Relaxed surfaces of Au3Cs2 (R-3m)

Miller indices refer to the conventional cell with roughly a = 5.7 Å, c = 18.3 Å. A slab's termination, or an adsorbate's site, needn't be the most stable one. Unless it was free, the lattice is the bulk crystal's, which may come from another functional.

A (0001) slab (6 Au and 4 Cs atoms), relaxed in r2SCAN+rVV10:
10
Lattice="5.5159 0 0 -2.758 4.7769 0 0 0 27.115" pbc="T T F"
Cs 0 0 8.12
Au -1.378 2.389 10.441
Au 1.378 2.389 10.441
Au 0 4.776 10.441
Cs 0 0 12.588
Cs 0 3.185 14.527
Au 1.378 0.796 16.674
Au 4.137 0.796 16.674
Au 2.758 3.185 16.674
Cs 0 3.185 18.995
